Relaxed structures from a DFT study of SiH3(NEt2) adsorbed on bare CoSi2(111), ending in a Si-Co-Si trilayer

They can include metastable forms and reference structures, such as a clean host or a free molecule. Learned potentials proposed many of the starting structures, and made any amorphous part.

A slab (C4Co27H13NSi55), relaxed in r2SCAN+rVV10 with the first 27 atoms held:
100
Lattice="11.2586 0 0 -5.6293 9.7502 0 0 0 29" pbc="T T F"
Si 0 0 5
Si 3.753 0 5
Si 7.506 0 5
Si -1.876 3.25 5
Si 1.876 3.25 5
Si 5.629 3.25 5
Si -3.753 6.5 5
Si 0 6.5 5
Si 3.753 6.5 5
Co 0 2.167 5.766
Co 3.753 2.167 5.766
Co 7.506 2.167 5.766
Co -1.876 5.417 5.766
Co 1.876 5.417 5.766
Co 5.629 5.417 5.766
Co -3.753 8.667 5.766
Co 0 8.667 5.766
Co 3.753 8.667 5.766
Si 1.876 1.083 6.532
Si 5.629 1.083 6.532
Si 9.382 1.083 6.532
Si 0 4.333 6.532
Si 3.753 4.333 6.532
Si 7.506 4.333 6.532
Si -1.876 7.583 6.532
Si 1.876 7.583 6.532
Si 5.629 7.583 6.532
Si 0.009 2.163 8.043
Si 3.759 2.163 8.035
Si 7.503 2.166 8.042
Si -1.874 5.414 8.041
Si 1.883 5.406 8.044
Si 5.635 5.407 8.043
Si -3.746 8.669 8.041
Si -0.002 8.669 8.045
Si 3.758 8.664 8.052
Co 1.888 1.084 8.837
Co 5.629 1.084 8.838
Co 9.385 1.08 8.848
Co 0.004 4.327 8.84
Co 3.76 4.324 8.837
Co 7.51 4.329 8.845
Co -1.877 7.583 8.841
Co 1.881 7.58 8.847
Co 5.635 7.579 8.847
Si 0.006 -0.001 9.598
Si 3.758 0 9.638
Si -1.873 3.249 9.63
Si 1.885 3.246 9.632
Si 5.633 3.245 9.639
Si -3.745 6.493 9.632
Si -0.003 6.495 9.611
Si 3.758 6.493 9.602
Si 1.878 9.749 9.611
Si 1.892 1.078 11.126
Si 5.638 1.079 11.128
Si 0.006 4.327 11.127
Si 3.765 4.326 11.127
Si 7.518 4.326 11.135
Si -1.876 7.579 11.131
Si 9.387 1.073 11.158
Si 1.882 7.577 11.157
Si 5.642 7.575 11.154
Co 3.76 0.006 11.937
Co -1.87 3.244 11.925
Co 1.898 3.243 11.928
Co 5.629 3.238 11.937
Co -3.743 6.495 11.929
Co -0.002 6.492 11.897
Co 3.76 6.512 11.895
Co 1.895 9.734 11.909
Co 5.627 9.736 11.885
Si 0.019 2.176 12.519
Si 1.874 5.409 12.535
Si 5.641 5.403 12.535
Si -0.006 8.663 12.53
Si 3.759 2.164 12.601
Si 7.503 2.165 12.561
Si -1.871 5.41 12.587
Si -3.744 8.669 12.561
Si 3.751 8.661 12.716
H 9.346 1.08 14.497
H 5.607 7.669 14.525
H 10.953 0.443 14.818
H 1.535 7.326 14.8
N 3.813 8.745 14.778
H 3.717 5.945 14.855
C 9.909 0.389 15.129
H 7.038 0.002 15.288
C 4.837 7.751 15.297
Si 2.147 8.49 15.463
C 4.301 6.383 15.666
H 5.149 5.719 15.841
H 5.307 8.206 16.171
C 9.763 0.796 16.586
H 3.699 6.403 16.575
H 10.226 1.778 16.697
H 8.721 0.895 16.892
H 2.311 8.225 16.914
H 10.263 0.114 17.273

A slab (C4Co27H13NSi55), relaxed in r2SCAN+rVV10 with the first 27 atoms held:
100
Lattice="11.2586 0 0 -5.6293 9.7502 0 0 0 29" pbc="T T F"
Si 0 0 5
Si 3.753 0 5
Si 7.506 0 5
Si -1.876 3.25 5
Si 1.876 3.25 5
Si 5.629 3.25 5
Si -3.753 6.5 5
Si 0 6.5 5
Si 3.753 6.5 5
Co 0 2.167 5.766
Co 3.753 2.167 5.766
Co 7.506 2.167 5.766
Co -1.876 5.417 5.766
Co 1.876 5.417 5.766
Co 5.629 5.417 5.766
Co -3.753 8.667 5.766
Co 0 8.667 5.766
Co 3.753 8.667 5.766
Si 1.876 1.083 6.532
Si 5.629 1.083 6.532
Si 9.382 1.083 6.532
Si 0 4.333 6.532
Si 3.753 4.333 6.532
Si 7.506 4.333 6.532
Si -1.876 7.583 6.532
Si 1.876 7.583 6.532
Si 5.629 7.583 6.532
Si 0.001 2.169 8.042
Si 3.755 2.168 8.047
Si -1.866 5.412 8.041
Si 1.878 5.421 8.036
Si 5.631 5.416 8.042
Si -3.75 8.659 8.042
Si 0.009 8.654 8.043
Si 3.756 8.657 8.041
Si 7.514 2.163 8.053
Co 1.877 1.082 8.833
Co 5.64 1.077 8.847
Co 9.384 1.078 8.848
Co 0.007 4.335 8.838
Co 3.752 4.339 8.834
Co 7.514 4.33 8.848
Co -1.87 7.572 8.84
Co 1.883 7.58 8.845
Co 5.633 7.576 8.844
Si -1.87 3.246 9.611
Si 5.632 3.249 9.589
Si 1.88 3.252 9.623
Si -3.748 6.5 9.632
Si 0.011 6.497 9.64
Si 3.754 6.499 9.643
Si -5.625 9.743 9.617
Si -1.876 9.742 9.595
Si 1.884 9.745 9.638
Si 1.878 1.071 11.119
Si 0.007 4.332 11.127
Si 3.764 4.337 11.123
Si -1.864 7.57 11.13
Si 1.888 7.583 11.136
Si 5.64 7.574 11.135
Si 5.65 1.068 11.159
Si 9.388 1.07 11.152
Si 7.518 4.326 11.159
Co 5.653 3.235 11.88
Co 9.371 3.23 11.906
Co 1.886 3.258 11.918
Co -3.742 6.493 11.929
Co 0.02 6.493 11.939
Co 3.755 6.488 11.944
Co -5.62 9.742 11.906
Co -1.873 9.736 11.875
Co 7.515 0.016 11.95
Si 0.019 2.171 12.524
Si 3.746 2.16 12.479
Si -1.856 5.419 12.547
Si 1.883 5.413 12.599
Si 5.632 5.415 12.551
Si -3.747 8.667 12.575
Si 0.002 8.659 12.567
Si 3.761 8.652 12.564
Si 7.496 2.161 12.758
H 9.946 1.125 14.529
H 5.027 1.065 14.722
H 7.549 4.346 14.663
N 7.391 2.266 14.836
H 9.071 3.523 14.924
H 7.644 0.19 14.965
H 5.021 3.544 15.116
C 8.032 3.562 15.252
Si 5.648 2.235 15.368
C 9.528 1.045 15.531
C 8.02 1.059 15.509
H 9.857 0.087 15.939
H 9.951 1.837 16.15
H 7.636 1.008 16.532
C 7.945 3.893 16.731
H 5.686 1.994 16.834
H -2.739 4.804 16.904
H 6.923 4.085 17.059
H 8.366 3.108 17.361

A slab (C4Co27H13NSi55), relaxed in r2SCAN+rVV10 with the first 27 atoms held:
100
Lattice="11.2586 0 0 -5.6293 9.7502 0 0 0 29" pbc="T T F"
Si 0 0 5
Si 3.753 0 5
Si 7.506 0 5
Si -1.876 3.25 5
Si 1.876 3.25 5
Si 5.629 3.25 5
Si -3.753 6.5 5
Si 0 6.5 5
Si 3.753 6.5 5
Co 0 2.167 5.766
Co 3.753 2.167 5.766
Co 7.506 2.167 5.766
Co -1.876 5.417 5.766
Co 1.876 5.417 5.766
Co 5.629 5.417 5.766
Co -3.753 8.667 5.766
Co 0 8.667 5.766
Co 3.753 8.667 5.766
Si 1.876 1.083 6.532
Si 5.629 1.083 6.532
Si 9.382 1.083 6.532
Si 0 4.333 6.532
Si 3.753 4.333 6.532
Si 7.506 4.333 6.532
Si -1.876 7.583 6.532
Si 1.876 7.583 6.532
Si 5.629 7.583 6.532
Si 0.011 2.165 8.042
Si 3.752 2.16 8.041
Si 7.507 2.168 8.042
Si -1.877 5.419 8.041
Si 5.637 5.416 8.042
Si -3.741 8.663 8.036
Si -0.006 8.665 8.043
Si 3.763 8.663 8.047
Si 1.879 5.411 8.053
Co 1.884 1.076 8.838
Co 5.626 1.083 8.839
Co 9.392 1.083 8.834
Co 0.005 4.334 8.847
Co 3.756 4.329 8.848
Co 7.507 4.334 8.844
Co -1.873 7.579 8.845
Co 1.877 7.577 8.847
Co 5.644 7.581 8.835
Si 7.508 0.003 9.595
Si 1.879 3.246 9.612
Si 5.636 3.246 9.633
Si -1.875 3.25 9.616
Si -3.745 6.5 9.643
Si 0.002 6.496 9.637
Si 3.76 6.499 9.593
Si -5.62 9.745 9.624
Si -1.875 9.742 9.639
Si 1.89 1.079 11.127
Si 5.631 1.08 11.13
Si 9.392 1.087 11.119
Si 7.512 4.329 11.136
Si -1.864 7.574 11.136
Si 5.645 7.572 11.124
Si 0.006 4.336 11.152
Si 3.761 4.326 11.159
Si 1.872 7.572 11.159
Co 7.509 0.004 11.874
Co -1.871 3.246 11.904
Co 5.635 3.244 11.929
Co 1.881 3.271 11.908
Co -3.748 6.505 11.944
Co 0.025 6.485 11.949
Co 3.743 6.486 11.884
Co -5.611 9.739 11.919
Co -1.877 9.737 11.937
Si 0.007 2.149 12.525
Si 3.756 2.149 12.547
Si 3.762 8.677 12.48
Si 7.514 2.162 12.574
Si -1.882 5.418 12.563
Si 5.637 5.415 12.552
Si -3.748 8.663 12.598
Si 0.004 8.669 12.566
Si 1.885 5.429 12.76
H -0.242 3.824 14.533
H 3.743 4.289 14.673
H 2.168 8.115 14.722
N 2.022 5.468 14.84
H 2.267 3.385 14.929
H 0.097 6.289 14.96
H 4.314 6.879 15.124
C 2.82 4.264 15.259
Si 2.867 6.993 15.372
C -0.107 4.231 15.534
C 0.66 5.53 15.509
H -1.103 4.429 15.936
H 0.364 3.472 16.159
H 0.805 5.892 16.531
C 3.145 4.175 16.74
H 2.636 7.083 16.837
H 3.646 3.221 16.916
H 3.822 4.964 17.07
H 2.253 4.204 17.367

A slab (C4Co27H13NSi55), relaxed in r2SCAN+rVV10 with the first 27 atoms held:
100
Lattice="11.2586 0 0 -5.6293 9.7502 0 0 0 29" pbc="T T F"
Si 0 0 5
Si 3.753 0 5
Si 7.506 0 5
Si -1.876 3.25 5
Si 1.876 3.25 5
Si 5.629 3.25 5
Si -3.753 6.5 5
Si 0 6.5 5
Si 3.753 6.5 5
Co 0 2.167 5.766
Co 3.753 2.167 5.766
Co 7.506 2.167 5.766
Co -1.876 5.417 5.766
Co 1.876 5.417 5.766
Co 5.629 5.417 5.766
Co -3.753 8.667 5.766
Co 0 8.667 5.766
Co 3.753 8.667 5.766
Si 1.876 1.083 6.532
Si 5.629 1.083 6.532
Si 9.382 1.083 6.532
Si 0 4.333 6.532
Si 3.753 4.333 6.532
Si 7.506 4.333 6.532
Si -1.876 7.583 6.532
Si 1.876 7.583 6.532
Si 5.629 7.583 6.532
Si 7.494 2.146 8.037
Si 0.008 2.161 8.043
Si 3.761 2.166 8.027
Si 1.889 5.413 8.04
Si 5.632 5.406 8.036
Si -3.748 8.672 8.046
Si 0.008 8.677 8.04
Si 3.748 8.67 8.035
Si -1.878 5.419 8.05
Co 9.381 1.078 8.835
Co 0.004 4.335 8.833
Co 3.771 4.326 8.844
Co 7.5 4.31 8.841
Co 1.883 7.584 8.836
Co 5.63 7.586 8.833
Co 1.896 1.078 8.85
Co 5.618 1.082 8.868
Co -1.872 7.601 8.866
Si 0.007 -0.001 9.604
Si -1.871 3.241 9.625
Si 1.883 3.25 9.619
Si 0.009 6.502 9.631
Si 3.751 6.497 9.623
Si 7.502 6.494 9.557
Si 1.877 9.748 9.644
Si 3.753 0.002 9.688
Si 5.632 3.241 9.669
Si 1.867 1.066 11.137
Si 9.396 1.069 11.123
Si 0.018 4.331 11.121
Si 3.76 4.347 11.116
Si 7.498 4.293 11.132
Si 1.894 7.576 11.123
Si 5.623 7.58 11.132
Si 5.625 1.074 11.151
Si -1.87 7.625 11.18
Co -3.743 6.484 11.827
Co 7.497 0.006 11.946
Co -1.869 3.235 11.921
Co 1.892 3.251 11.909
Co 0.004 6.508 11.926
Co 3.757 6.491 11.928
Co -5.608 9.731 11.902
Co 5.641 3.239 12.049
Co 3.742 0.029 12.114
Si 3.725 2.214 12.524
Si -1.856 5.392 12.498
Si 5.644 5.451 12.527
Si 7.562 2.146 12.59
Si 0.008 2.167 12.56
Si 1.867 5.414 12.594
Si 0.038 8.643 12.577
Si 3.743 8.671 12.568
Si -3.794 8.586 12.69
H 4.968 2.909 13.467
Si 3.44 0.176 14.337
H -1.998 7.181 14.613
N -3.513 8.626 14.636
H 5.213 7.588 14.729
H 0.523 0.195 14.909
H 2.786 1.347 14.997
H -3.585 6.547 14.994
C -2.902 7.375 15.196
H -1.087 9.564 15.271
C -4.676 9.101 15.45
C 5.528 8.037 15.672
H 4.648 8.497 16.125
H 5.867 7.238 16.332
H -4.287 9.483 16.398
C -2.552 7.451 16.671
H -2.019 6.537 16.94
H -1.898 8.293 16.894
H -3.434 7.519 17.306

A slab (C4Co27H13NSi55), relaxed in rev-vdW-DF2 with the first 27 atoms held:
100
Lattice="11.3464 0 0 -5.6732 9.8263 0 0 0 29.2262" pbc="T T F"
Si 0 0 5.039
Si 3.782 0 5.039
Si 7.564 0 5.039
Si -1.891 3.275 5.039
Si 1.891 3.275 5.039
Si 5.673 3.275 5.039
Si -3.782 6.551 5.039
Si 0 6.551 5.039
Si 3.782 6.551 5.039
Co 0 2.184 5.811
Co 3.782 2.184 5.811
Co 7.565 2.184 5.811
Co -1.891 5.459 5.811
Co 1.891 5.459 5.811
Co 5.673 5.459 5.811
Co -3.782 8.735 5.811
Co 0 8.735 5.811
Co 3.782 8.735 5.811
Si 1.891 1.091 6.583
Si 5.673 1.091 6.583
Si 9.455 1.091 6.583
Si 0 4.367 6.583
Si 3.782 4.367 6.583
Si 7.564 4.367 6.583
Si -1.891 7.642 6.583
Si 1.891 7.642 6.583
Si 5.673 7.642 6.583
Si 0.01 2.182 8.104
Si 3.788 2.183 8.097
Si 7.561 2.185 8.104
Si 1.897 5.449 8.105
Si 5.678 5.45 8.104
Si -1.888 5.457 8.104
Si -3.776 8.739 8.102
Si -0.002 8.738 8.106
Si 3.787 8.732 8.115
Co 1.903 1.094 8.91
Co 5.672 1.094 8.912
Co 9.458 1.091 8.916
Co 0.006 4.362 8.912
Co 3.79 4.359 8.911
Co 7.568 4.364 8.918
Co -1.892 7.645 8.914
Co 1.895 7.64 8.916
Co 5.68 7.638 8.916
Si 0.007 0 9.687
Si 3.788 0.002 9.727
Si 7.566 -0.001 9.698
Si -1.887 3.277 9.717
Si 1.901 3.273 9.722
Si 5.677 3.272 9.729
Si -3.774 6.545 9.721
Si -0.003 6.547 9.702
Si 3.788 6.546 9.695
Si 1.904 1.088 11.222
Si 5.685 1.089 11.224
Si 9.46 1.088 11.244
Si 0.008 4.364 11.221
Si 3.795 4.369 11.223
Si 7.576 4.363 11.23
Si -1.89 7.64 11.225
Si 1.894 7.636 11.242
Si 5.689 7.636 11.239
Co 3.788 0.009 12.043
Co -1.884 3.274 12.029
Co 1.915 3.274 12.035
Co 5.673 3.266 12.043
Co -3.77 6.548 12.035
Co -0.003 6.543 12.006
Co 3.79 6.574 12.009
Co 1.915 9.809 12.014
Co 5.665 9.812 11.992
Si 0.019 2.196 12.657
Si 3.788 2.183 12.737
Si 7.564 2.182 12.7
Si -1.885 5.455 12.731
Si 1.89 5.458 12.682
Si 5.684 5.451 12.676
Si -3.776 8.74 12.7
Si -0.005 8.732 12.669
Si 3.782 8.734 12.847
H 9.387 1.1 14.65
H 5.654 7.771 14.672
H 1.569 7.4 14.911
H 11.02 0.486 14.952
H 3.779 6.022 15.026
N 3.848 8.837 14.956
C 9.974 0.416 15.284
H 7.096 0.009 15.424
C 4.886 7.852 15.461
Si 2.162 8.565 15.611
C 4.364 6.475 15.839
H 5.225 5.816 16.021
H 5.375 8.31 16.335
C 9.848 0.835 16.745
H -1.053 1.836 16.845
H 3.759 6.495 16.757
H 8.802 0.91 17.074
H 2.292 8.284 17.072
H 10.382 0.164 17.432

A slab (C4Co27H13NSi55), relaxed in vdW-DF2 with the first 27 atoms held:
100
Lattice="11.6053 0 0 -5.8027 10.0505 0 0 0 29.8932" pbc="T T F"
Si 0 0 5.154
Si 3.869 0 5.154
Si 7.737 0 5.154
Si -1.934 3.35 5.154
Si 1.934 3.35 5.154
Si 5.802 3.35 5.154
Si -3.869 6.7 5.154
Si 0 6.7 5.154
Si 3.869 6.7 5.154
Co 0 2.234 5.944
Co 3.869 2.234 5.944
Co 7.737 2.234 5.944
Co -1.934 5.584 5.944
Co 1.934 5.584 5.944
Co 5.802 5.584 5.944
Co -3.869 8.934 5.944
Co 0 8.934 5.944
Co 3.869 8.934 5.944
Si 1.934 1.116 6.733
Si 5.802 1.116 6.733
Si 9.671 1.116 6.733
Si 0 4.466 6.733
Si 3.869 4.466 6.733
Si 7.737 4.466 6.733
Si -1.934 7.817 6.733
Si 1.934 7.817 6.733
Si 5.802 7.817 6.733
Si 0.008 2.231 8.281
Si 3.872 2.229 8.28
Si 7.742 2.229 8.282
Si -1.928 5.581 8.283
Si 1.939 5.579 8.281
Si 5.806 5.58 8.283
Si -3.861 8.932 8.281
Si 0.004 8.931 8.28
Si 3.873 8.931 8.285
Co 1.94 1.113 9.128
Co 5.806 1.113 9.123
Co 9.679 1.114 9.123
Co 0.007 4.463 9.126
Co 3.871 4.461 9.123
Co 7.741 4.463 9.124
Co -1.928 7.815 9.126
Co 1.937 7.813 9.122
Co 5.808 7.815 9.123
Si -1.929 3.348 9.963
Si 1.939 3.346 9.972
Si 5.806 3.346 9.964
Si -3.863 6.698 9.963
Si 0.004 6.697 9.969
Si 3.873 6.698 9.957
Si -5.798 10.047 9.97
Si -1.929 10.048 9.972
Si 1.94 10.047 9.958
Si 1.946 1.108 11.503
Si 5.814 1.107 11.498
Si 9.685 1.111 11.502
Si 0.013 4.46 11.502
Si 3.877 4.46 11.498
Si 7.748 4.461 11.499
Si -1.921 7.81 11.502
Si 1.943 7.808 11.5
Si 5.816 7.811 11.501
Co -1.923 3.347 12.318
Co 1.945 3.342 12.33
Co 5.807 3.342 12.319
Co -3.857 6.695 12.317
Co 0.009 6.694 12.326
Co 3.877 6.699 12.311
Co -5.796 10.042 12.33
Co -1.922 10.046 12.331
Co 1.949 10.041 12.312
Si 7.739 2.234 13.03
Si 5.807 5.576 13.037
Si -3.861 8.932 13.049
Si 0.005 2.23 13.052
Si 3.873 2.23 13.059
Si -1.931 5.58 13.057
Si 1.941 5.58 13.05
Si 0.009 8.931 13.053
Si 3.876 8.93 13.075
H 5.822 7.414 15.518
H 9.854 1.241 15.619
H 8.214 0.62 15.737
H -5.723 9.924 15.924
H 3.202 6.728 16.137
C 9.182 0.638 16.242
H 1.468 8.425 16.249
N 3.912 9.297 16.264
C 5.98 7.847 16.508
C 5.359 9.246 16.611
H -4.549 7.916 16.679
Si 2.801 8.015 16.742
H 5.571 7.158 17.252
H 8.626 2.324 17.488
C 9.023 1.314 17.621
H 5.525 9.635 17.626
H 9.976 1.397 18.147
H 2.729 7.817 18.217
H 8.328 0.76 18.256

A slab (C4Co27H13NSi55), relaxed in rev-vdW-DF2 with the first 27 atoms held:
100
Lattice="11.3464 0 0 -5.6732 9.8263 0 0 0 29.2262" pbc="T T F"
Si 0 0 5.039
Si 3.782 0 5.039
Si 7.564 0 5.039
Si -1.891 3.275 5.039
Si 1.891 3.275 5.039
Si 5.673 3.275 5.039
Si -3.782 6.551 5.039
Si 0 6.551 5.039
Si 3.782 6.551 5.039
Co 0 2.184 5.811
Co 3.782 2.184 5.811
Co 7.565 2.184 5.811
Co -1.891 5.459 5.811
Co 1.891 5.459 5.811
Co 5.673 5.459 5.811
Co -3.782 8.735 5.811
Co 0 8.735 5.811
Co 3.782 8.735 5.811
Si 1.891 1.091 6.583
Si 5.673 1.091 6.583
Si 9.455 1.091 6.583
Si 0 4.367 6.583
Si 3.782 4.367 6.583
Si 7.564 4.367 6.583
Si -1.891 7.642 6.583
Si 1.891 7.642 6.583
Si 5.673 7.642 6.583
Si 0.007 2.178 8.106
Si 3.79 2.182 8.089
Si 7.552 2.159 8.099
Si 5.677 5.448 8.097
Si -1.893 5.464 8.113
Si 1.903 5.456 8.103
Si -3.779 8.74 8.108
Si 0.008 8.745 8.101
Si 3.776 8.738 8.095
Co 1.91 1.086 8.921
Co 5.66 1.089 8.946
Co 9.454 1.085 8.909
Co 7.561 4.341 8.911
Co 0.001 4.37 8.904
Co 3.802 4.359 8.916
Co 1.897 7.644 8.91
Co 5.672 7.644 8.901
Co -1.886 7.663 8.939
Si 7.562 6.543 9.643
Si -1.885 3.264 9.712
Si 1.897 3.277 9.7
Si 3.78 6.549 9.708
Si 0.008 6.553 9.717
Si -5.666 9.823 9.694
Si 1.893 9.824 9.733
Si 3.78 0.003 9.78
Si 5.678 3.266 9.755
Si 1.879 1.075 11.224
Si 9.475 1.071 11.219
Si 7.559 4.325 11.221
Si 0.019 4.365 11.212
Si 3.795 4.384 11.207
Si 1.91 7.636 11.217
Si 5.666 7.636 11.214
Si 5.663 1.08 11.253
Si -1.884 7.69 11.272
Co -3.768 6.533 11.928
Co -1.878 3.256 12.025
Co 1.908 3.279 12.004
Co 3.787 6.541 12.032
Co 0.004 6.559 12.029
Co -5.643 9.8 12.016
Co 7.554 0.006 12.053
Co 3.758 0.03 12.236
Co 5.694 3.267 12.153
Si 3.755 2.239 12.641
Si -1.872 5.432 12.629
Si 0.012 2.181 12.696
Si 7.626 2.165 12.721
Si 1.882 5.458 12.726
Si 5.693 5.497 12.66
Si 0.034 8.71 12.713
Si 3.776 8.738 12.705
Si -3.828 8.636 12.819
H 5.01 2.933 13.582
Si 3.417 0.213 14.47
H -1.962 7.272 14.706
N -3.529 8.671 14.784
H 5.275 7.572 14.852
H 0.503 0.115 15.07
H 2.673 1.362 15.093
H -3.532 6.577 15.11
C -2.868 7.431 15.314
H -1.141 9.753 15.431
C -4.71 9.096 15.604
C 5.607 7.997 15.811
H 4.722 8.423 16.306
H 5.98 7.175 16.438
H -4.337 9.481 16.567
C -2.489 7.488 16.788
H -1.93 6.573 17.034
H -1.841 8.346 17.015
H -3.367 7.529 17.447

A slab (C4Co27H13NSi55), relaxed in vdW-DF2 with the first 27 atoms held:
100
Lattice="11.6053 0 0 -5.8027 10.0505 0 0 0 29.8932" pbc="T T F"
Si 0 0 5.154
Si 3.869 0 5.154
Si 7.737 0 5.154
Si -1.934 3.35 5.154
Si 1.934 3.35 5.154
Si 5.802 3.35 5.154
Si -3.869 6.7 5.154
Si 0 6.7 5.154
Si 3.869 6.7 5.154
Co 0 2.234 5.944
Co 3.869 2.234 5.944
Co 7.737 2.234 5.944
Co -1.934 5.584 5.944
Co 1.934 5.584 5.944
Co 5.802 5.584 5.944
Co -3.869 8.934 5.944
Co 0 8.934 5.944
Co 3.869 8.934 5.944
Si 1.934 1.116 6.733
Si 5.802 1.116 6.733
Si 9.671 1.116 6.733
Si 0 4.466 6.733
Si 3.869 4.466 6.733
Si 7.737 4.466 6.733
Si -1.934 7.817 6.733
Si 1.934 7.817 6.733
Si 5.802 7.817 6.733
Si 0.01 2.223 8.286
Si 3.872 2.231 8.264
Si 7.723 2.205 8.285
Si -1.938 5.598 8.296
Si 1.951 5.578 8.284
Si 5.812 5.575 8.274
Si -3.87 8.933 8.282
Si 0.009 8.944 8.278
Si 3.868 8.933 8.271
Co 1.956 1.104 9.126
Co 9.675 1.105 9.118
Co 7.737 4.444 9.116
Co 0.001 4.469 9.11
Co 3.894 4.457 9.125
Co 1.943 7.817 9.114
Co 5.803 7.816 9.104
Co 5.779 1.112 9.17
Co -1.931 7.845 9.151
Si 9.677 3.338 9.946
Si 1.94 3.352 9.932
Si 0.009 6.702 9.947
Si 3.868 6.699 9.94
Si 7.735 6.694 9.903
Si -5.793 10.041 9.944
Si 5.817 3.344 10.003
Si 1.939 10.047 9.963
Si -1.943 10.049 10.053
Si 1.91 1.099 11.476
Si 5.764 1.098 11.539
Si 9.699 1.084 11.491
Si 7.733 4.429 11.488
Si 0.025 4.465 11.483
Si 3.89 4.479 11.472
Si 1.959 7.807 11.48
Si 5.792 7.794 11.469
Si -1.929 7.876 11.55
Co -3.849 6.686 12.245
Co 7.717 0.007 12.325
Co -1.915 3.327 12.3
Co 1.962 3.345 12.281
Co 0.004 6.712 12.301
Co 3.872 6.683 12.308
Co -5.757 10.006 12.322
Co 5.838 3.348 12.448
Co 3.806 0.032 12.611
Si 0.007 2.227 13.015
Si 7.817 2.214 13.038
Si 3.847 2.294 12.963
Si -1.908 5.547 12.957
Si 1.918 5.581 13.04
Si 5.826 5.636 12.994
Si 0.029 8.908 13.022
Si 3.854 8.938 13.023
Si -3.927 8.807 13.199
H 5.053 2.98 13.881
Si 3.451 0.2 14.897
H -2.079 7.416 15.188
N -3.621 8.859 15.241
H 5.392 7.772 15.351
H 0.532 0.089 15.531
H 2.72 1.345 15.511
H -3.646 6.762 15.616
C -2.968 7.6 15.792
H -1.226 9.976 15.833
C -4.822 9.301 16.064
C 5.73 8.209 16.291
H 4.861 8.658 16.778
H 6.092 7.404 16.933
H -4.453 9.685 17.02
C -2.569 7.666 17.276
H -2.035 6.746 17.526
H -1.904 8.505 17.483
H -3.434 7.736 17.936
